Relaxed structures from a DFT study of H2O adsorbed on Si-terminated CoSi2(111) precovered with 5.4 SiCl per nm²

They can include metastable forms and reference structures, such as a clean host or a free molecule. Learned potentials proposed many of the starting structures, and made any amorphous part.

A slab (Cl6Co36H2OSi78), relaxed in rev-vdW-DF2 with the first 54 atoms held:
123
Lattice="11.3475 0 0 -5.6737 9.8272 0 0 0 27.5" pbc="T T F"
Si 0 2.184 6
Si 3.783 2.184 6
Si 7.565 2.184 6
Si -1.891 5.46 6
Si 1.891 5.46 6
Si 5.674 5.46 6
Si -3.782 8.735 6
Si 0 8.735 6
Si 3.783 8.735 6
Co 1.891 1.092 6.772
Co 5.674 1.092 6.772
Co 9.456 1.092 6.772
Co 0 4.368 6.772
Co 3.783 4.368 6.772
Co 7.565 4.368 6.772
Co -1.891 7.643 6.772
Co 1.891 7.643 6.772
Co 5.674 7.643 6.772
Si 0 0 7.544
Si 3.783 0 7.544
Si 7.565 0 7.544
Si -1.891 3.276 7.544
Si 1.891 3.276 7.544
Si 5.674 3.276 7.544
Si -3.783 6.552 7.544
Si 0 6.552 7.544
Si 3.783 6.552 7.544
Si 1.891 1.092 9.088
Si 5.674 1.092 9.088
Si 9.456 1.092 9.088
Si 0 4.368 9.088
Si 3.783 4.368 9.088
Si 7.565 4.368 9.088
Si -1.891 7.643 9.088
Si 1.891 7.643 9.088
Si 5.674 7.643 9.088
Co 0 0 9.861
Co 3.783 0 9.861
Co 7.565 0 9.861
Co -1.891 3.276 9.861
Co 1.891 3.276 9.861
Co 5.674 3.276 9.861
Co -3.783 6.552 9.861
Co 0 6.552 9.861
Co 3.783 6.552 9.861
Si 0 2.184 10.633
Si 3.783 2.184 10.633
Si 7.565 2.184 10.633
Si -1.891 5.46 10.633
Si 1.891 5.46 10.633
Si 5.674 5.46 10.633
Si -3.782 8.735 10.633
Si 0 8.735 10.633
Si 3.783 8.735 10.633
Si 7.564 0.006 12.18
Si 1.89 3.267 12.181
Si 5.678 3.275 12.18
Si 9.45 3.276 12.18
Si -3.78 6.552 12.173
Si -0.007 6.558 12.183
Si 3.789 6.556 12.181
Si -5.666 9.82 12.171
Si -1.893 9.825 12.173
Co -0.004 2.169 12.944
Co 3.784 2.178 12.949
Co 1.891 5.46 12.918
Co 5.68 5.462 12.95
Co 3.79 8.742 12.948
Co 7.566 2.185 12.978
Co -1.897 5.466 12.959
Co -3.775 8.73 12.968
Co -0.008 8.742 12.955
Si 1.889 1.09 13.717
Si 5.67 1.094 13.733
Si 9.454 1.091 13.733
Si 0 4.368 13.688
Si 3.776 4.372 13.703
Si 7.564 4.373 13.733
Si -1.89 7.644 13.743
Si 1.887 7.642 13.696
Si 5.673 7.647 13.722
Si -0.002 2.19 15.219
Si 3.758 2.206 15.226
Si -1.876 5.476 15.246
Si 1.874 5.468 15.207
Si 5.644 5.474 15.227
Si -3.786 8.736 15.239
Si -0.007 8.732 15.236
Si 3.765 8.727 15.225
Si 7.553 2.193 15.254
Co 0.002 4.366 15.994
Co 3.76 4.383 16.027
Co 1.875 7.638 16.007
Co 1.879 1.11 16.105
Co 5.653 1.101 16.122
Co 9.445 1.093 16.124
Co 7.554 4.391 16.115
Co 5.648 7.645 16.113
Co -1.87 7.638 16.172
Si 3.805 0.04 16.679
Si 11.295 0.03 16.677
Si -1.808 3.334 16.726
Si 1.878 3.33 16.661
Si 5.573 3.341 16.732
Si 0.055 6.518 16.745
Si 3.72 6.537 16.671
Si 7.547 6.52 16.681
Si 1.876 9.72 16.738
Si 1.852 0.403 18.21
Si 6.301 1.477 18.209
Si 8.794 1.474 18.206
Si 7.553 3.643 18.2
Si 6.258 8.026 18.217
Si -2.607 8.07 18.225
H 0.088 5.073 18.686
O 0.263 6.045 18.691
H -0.369 6.48 19.326
Cl 5.553 1.056 20.086
Cl 9.54 1.067 20.085
Cl 1.849 1.325 20.058
Cl 7.594 4.513 20.075
Cl 5.472 7.577 20.07
Cl -1.896 7.681 20.172

A slab (Cl6Co36H2OSi78), relaxed in rev-vdW-DF2 with the first 54 atoms held:
123
Lattice="11.3475 0 0 -5.6737 9.8272 0 0 0 27.5" pbc="T T F"
Si 0 2.184 6
Si 3.783 2.184 6
Si 7.565 2.184 6
Si -1.891 5.46 6
Si 1.891 5.46 6
Si 5.674 5.46 6
Si -3.782 8.735 6
Si 0 8.735 6
Si 3.783 8.735 6
Co 1.891 1.092 6.772
Co 5.674 1.092 6.772
Co 9.456 1.092 6.772
Co 0 4.368 6.772
Co 3.783 4.368 6.772
Co 7.565 4.368 6.772
Co -1.891 7.643 6.772
Co 1.891 7.643 6.772
Co 5.674 7.643 6.772
Si 0 0 7.544
Si 3.783 0 7.544
Si 7.565 0 7.544
Si -1.891 3.276 7.544
Si 1.891 3.276 7.544
Si 5.674 3.276 7.544
Si -3.783 6.552 7.544
Si 0 6.552 7.544
Si 3.783 6.552 7.544
Si 1.891 1.092 9.088
Si 5.674 1.092 9.088
Si 9.456 1.092 9.088
Si 0 4.368 9.088
Si 3.783 4.368 9.088
Si 7.565 4.368 9.088
Si -1.891 7.643 9.088
Si 1.891 7.643 9.088
Si 5.674 7.643 9.088
Co 0 0 9.861
Co 3.783 0 9.861
Co 7.565 0 9.861
Co -1.891 3.276 9.861
Co 1.891 3.276 9.861
Co 5.674 3.276 9.861
Co -3.783 6.552 9.861
Co 0 6.552 9.861
Co 3.783 6.552 9.861
Si 0 2.184 10.633
Si 3.783 2.184 10.633
Si 7.565 2.184 10.633
Si -1.891 5.46 10.633
Si 1.891 5.46 10.633
Si 5.674 5.46 10.633
Si -3.782 8.735 10.633
Si 0 8.735 10.633
Si 3.783 8.735 10.633
Si -1.885 3.281 12.181
Si 1.893 3.276 12.173
Si 5.667 3.28 12.183
Si 0.009 6.546 12.171
Si -3.784 6.558 12.179
Si 3.783 6.55 12.173
Si -5.671 9.825 12.179
Si -1.897 9.825 12.18
Si 1.89 9.819 12.181
Co 7.564 2.184 12.92
Co -1.882 5.469 12.946
Co -0.004 8.723 12.946
Co 0.005 2.186 12.95
Co 3.776 2.187 12.956
Co 1.901 5.454 12.965
Co 5.667 5.464 12.956
Co -3.783 8.736 12.978
Co 3.784 8.73 12.95
Si 1.888 1.095 13.732
Si 5.674 1.093 13.694
Si 9.45 1.095 13.706
Si 0.001 4.371 13.718
Si 3.784 4.367 13.741
Si 7.564 4.367 13.694
Si -1.893 7.644 13.734
Si 1.888 7.64 13.718
Si 5.669 7.644 13.732
Si -0.028 2.197 15.228
Si 3.786 2.192 15.237
Si 7.549 2.193 15.206
Si -1.902 5.457 15.223
Si 1.893 5.458 15.237
Si 5.668 5.453 15.237
Si -0.003 8.745 15.223
Si 3.756 8.753 15.228
Si -3.798 8.744 15.255
Co 5.671 1.097 16.007
Co 9.433 1.105 16.031
Co 7.559 4.367 16.007
Co 1.877 1.113 16.119
Co -0.02 4.372 16.103
Co 5.648 7.645 16.119
Co -1.903 7.65 16.126
Co 1.877 7.658 16.103
Co 3.804 4.355 16.166
Si 7.55 0.048 16.661
Si 3.863 0.062 16.733
Si 11.247 0.058 16.732
Si 1.876 3.245 16.687
Si 5.721 3.248 16.71
Si 9.406 3.265 16.661
Si 7.551 6.45 16.733
Si -0.053 6.582 16.675
Si 3.801 6.58 16.687
Si 1.873 0.366 18.206
Si 0.598 4.75 18.209
Si 3.099 4.763 18.247
Si 1.859 6.934 18.209
Si -2.558 8.028 18.209
Si 6.293 8.022 18.206
H 6.32 1.986 18.745
O 6.207 2.965 18.713
H 7.112 3.355 18.747
Cl -0.22 4.293 20.049
Cl 1.846 7.872 20.048
Cl 1.873 1.228 20.08
Cl -1.821 7.603 20.087
Cl 5.548 7.59 20.08
Cl 3.735 4.394 20.172

A slab (Cl6Co36H2OSi78), relaxed in rev-vdW-DF2 with the first 54 atoms held:
123
Lattice="11.3475 0 0 -5.6737 9.8272 0 0 0 27.5" pbc="T T F"
Si 0 2.184 6
Si 3.783 2.184 6
Si 7.565 2.184 6
Si -1.891 5.46 6
Si 1.891 5.46 6
Si 5.674 5.46 6
Si -3.782 8.735 6
Si 0 8.735 6
Si 3.783 8.735 6
Co 1.891 1.092 6.772
Co 5.674 1.092 6.772
Co 9.456 1.092 6.772
Co 0 4.368 6.772
Co 3.783 4.368 6.772
Co 7.565 4.368 6.772
Co -1.891 7.643 6.772
Co 1.891 7.643 6.772
Co 5.674 7.643 6.772
Si 0 0 7.544
Si 3.783 0 7.544
Si 7.565 0 7.544
Si -1.891 3.276 7.544
Si 1.891 3.276 7.544
Si 5.674 3.276 7.544
Si -3.783 6.552 7.544
Si 0 6.552 7.544
Si 3.783 6.552 7.544
Si 1.891 1.092 9.088
Si 5.674 1.092 9.088
Si 9.456 1.092 9.088
Si 0 4.368 9.088
Si 3.783 4.368 9.088
Si 7.565 4.368 9.088
Si -1.891 7.643 9.088
Si 1.891 7.643 9.088
Si 5.674 7.643 9.088
Co 0 0 9.861
Co 3.783 0 9.861
Co 7.565 0 9.861
Co -1.891 3.276 9.861
Co 1.891 3.276 9.861
Co 5.674 3.276 9.861
Co -3.783 6.552 9.861
Co 0 6.552 9.861
Co 3.783 6.552 9.861
Si 0 2.184 10.633
Si 3.783 2.184 10.633
Si 7.565 2.184 10.633
Si -1.891 5.46 10.633
Si 1.891 5.46 10.633
Si 5.674 5.46 10.633
Si -3.782 8.735 10.633
Si 0 8.735 10.633
Si 3.783 8.735 10.633
Si -1.884 3.277 12.182
Si 1.892 3.277 12.174
Si 5.669 3.279 12.183
Si -3.781 6.557 12.18
Si 0.002 6.55 12.172
Si 3.783 6.55 12.174
Si -5.67 9.825 12.179
Si -1.895 9.823 12.18
Si 1.894 9.82 12.182
Co 3.776 2.183 12.95
Co 7.566 2.183 12.92
Co 0.008 2.186 12.952
Co -1.885 5.463 12.95
Co 1.892 5.46 12.957
Co 5.672 5.465 12.95
Co -3.781 8.735 12.975
Co 0 8.728 12.951
Co 3.785 8.727 12.953
Si 1.889 1.094 13.733
Si 5.674 1.094 13.704
Si 9.452 1.094 13.705
Si 0.001 4.371 13.723
Si 3.778 4.371 13.716
Si 7.563 4.366 13.704
Si -1.889 7.642 13.729
Si 1.889 7.641 13.723
Si 5.671 7.644 13.733
Si -0.029 2.198 15.23
Si 3.787 2.197 15.229
Si 7.552 2.192 15.204
Si -1.903 5.446 15.227
Si 5.667 5.449 15.229
Si 1.881 5.465 15.229
Si 0.004 8.751 15.228
Si 3.757 8.753 15.231
Si -3.79 8.74 15.252
Co 5.669 1.105 16.029
Co 9.433 1.105 16.034
Co 7.552 4.364 16.03
Co 1.878 1.108 16.125
Co -0.022 4.368 16.116
Co 3.781 4.37 16.106
Co -1.888 7.641 16.109
Co 5.655 7.648 16.126
Co 1.881 7.662 16.117
Si 3.853 0.052 16.729
Si 7.547 0.056 16.672
Si 11.257 0.053 16.716
Si 1.88 3.243 16.682
Si 5.704 3.259 16.677
Si 9.401 3.261 16.68
Si 7.557 6.463 16.729
Si -0.043 6.575 16.677
Si 3.808 6.577 16.681
Si 1.879 0.357 18.223
Si 0.621 4.736 18.224
Si 3.141 4.734 18.215
Si 1.881 6.905 18.218
Si -2.531 8.016 18.201
Si 6.313 8.024 18.22
H 9.398 1.019 18.79
O 9.87 0.808 19.621
H 9.332 0.112 20.037
Cl 1.975 1.207 20.086
Cl -0.151 4.264 20.065
Cl 3.932 4.279 20.059
Cl 5.626 7.499 20.087
Cl -1.778 7.581 20.066
Cl 1.893 7.802 20.084

A slab (Cl6Co36H2OSi78), relaxed in rev-vdW-DF2 with the first 54 atoms held:
123
Lattice="11.3475 0 0 -5.6737 9.8272 0 0 0 27.5" pbc="T T F"
Si 0 2.184 6
Si 3.783 2.184 6
Si 7.565 2.184 6
Si -1.891 5.46 6
Si 1.891 5.46 6
Si 5.674 5.46 6
Si -3.782 8.735 6
Si 0 8.735 6
Si 3.783 8.735 6
Co 1.891 1.092 6.772
Co 5.674 1.092 6.772
Co 9.456 1.092 6.772
Co 0 4.368 6.772
Co 3.783 4.368 6.772
Co 7.565 4.368 6.772
Co -1.891 7.643 6.772
Co 1.891 7.643 6.772
Co 5.674 7.643 6.772
Si 0 0 7.544
Si 3.783 0 7.544
Si 7.565 0 7.544
Si -1.891 3.276 7.544
Si 1.891 3.276 7.544
Si 5.674 3.276 7.544
Si -3.783 6.552 7.544
Si 0 6.552 7.544
Si 3.783 6.552 7.544
Si 1.891 1.092 9.088
Si 5.674 1.092 9.088
Si 9.456 1.092 9.088
Si 0 4.368 9.088
Si 3.783 4.368 9.088
Si 7.565 4.368 9.088
Si -1.891 7.643 9.088
Si 1.891 7.643 9.088
Si 5.674 7.643 9.088
Co 0 0 9.861
Co 3.783 0 9.861
Co 7.565 0 9.861
Co -1.891 3.276 9.861
Co 1.891 3.276 9.861
Co 5.674 3.276 9.861
Co -3.783 6.552 9.861
Co 0 6.552 9.861
Co 3.783 6.552 9.861
Si 0 2.184 10.633
Si 3.783 2.184 10.633
Si 7.565 2.184 10.633
Si -1.891 5.46 10.633
Si 1.891 5.46 10.633
Si 5.674 5.46 10.633
Si -3.782 8.735 10.633
Si 0 8.735 10.633
Si 3.783 8.735 10.633
Si 0.008 0.002 12.182
Si 3.784 0.001 12.174
Si 7.56 0.003 12.182
Si -1.89 3.281 12.18
Si 1.893 3.275 12.172
Si 5.674 3.275 12.174
Si -3.778 6.549 12.179
Si -0.004 6.548 12.18
Si 3.785 6.545 12.182
Co 7.563 2.19 12.95
Co -0.005 8.734 12.95
Co 3.784 8.735 12.92
Co 0.006 2.187 12.951
Co 3.783 2.184 12.957
Co -1.89 5.459 12.975
Co 1.891 5.453 12.95
Co 5.676 5.451 12.952
Co -3.774 8.738 12.952
Si 1.892 1.095 13.723
Si 5.669 1.095 13.716
Si 9.454 1.091 13.703
Si 0.002 4.367 13.729
Si 3.78 4.366 13.723
Si 7.562 4.368 13.733
Si -1.892 7.645 13.733
Si 1.892 7.646 13.704
Si 5.67 7.646 13.705
Si -0.012 2.172 15.228
Si 3.773 2.191 15.229
Si 7.556 2.174 15.229
Si 1.897 5.477 15.227
Si 5.647 5.478 15.23
Si -3.81 8.749 15.231
Si 0.006 8.747 15.229
Si 3.77 8.743 15.203
Si -1.899 5.464 15.252
Co 9.443 1.09 16.029
Co 1.889 7.657 16.03
Co 5.652 7.657 16.034
Co 1.871 1.092 16.117
Co 5.672 1.093 16.106
Co 0.004 4.366 16.11
Co 3.771 4.388 16.116
Co 7.544 4.372 16.125
Co -1.904 7.658 16.125
Si 9.446 3.189 16.729
Si 1.849 3.302 16.677
Si 5.697 3.302 16.682
Si 0.074 6.603 16.729
Si 3.768 6.607 16.681
Si 7.474 6.604 16.716
Si -1.901 9.792 16.681
Si 1.921 9.81 16.677
Si 5.617 9.815 16.672
Si 2.525 1.47 18.218
Si 5.035 1.464 18.215
Si 3.775 3.646 18.224
Si -0.643 4.737 18.201
Si 8.194 4.745 18.223
Si -1.901 6.899 18.219
H 5.704 7.728 18.778
O 6.098 7.411 19.617
H 6.434 8.216 20.048
Cl 1.753 1.01 20.082
Cl 5.825 1.004 20.059
Cl 7.506 4.239 20.086
Cl 0.11 4.301 20.066
Cl 3.797 4.549 20.066
Cl -1.8 7.756 20.086
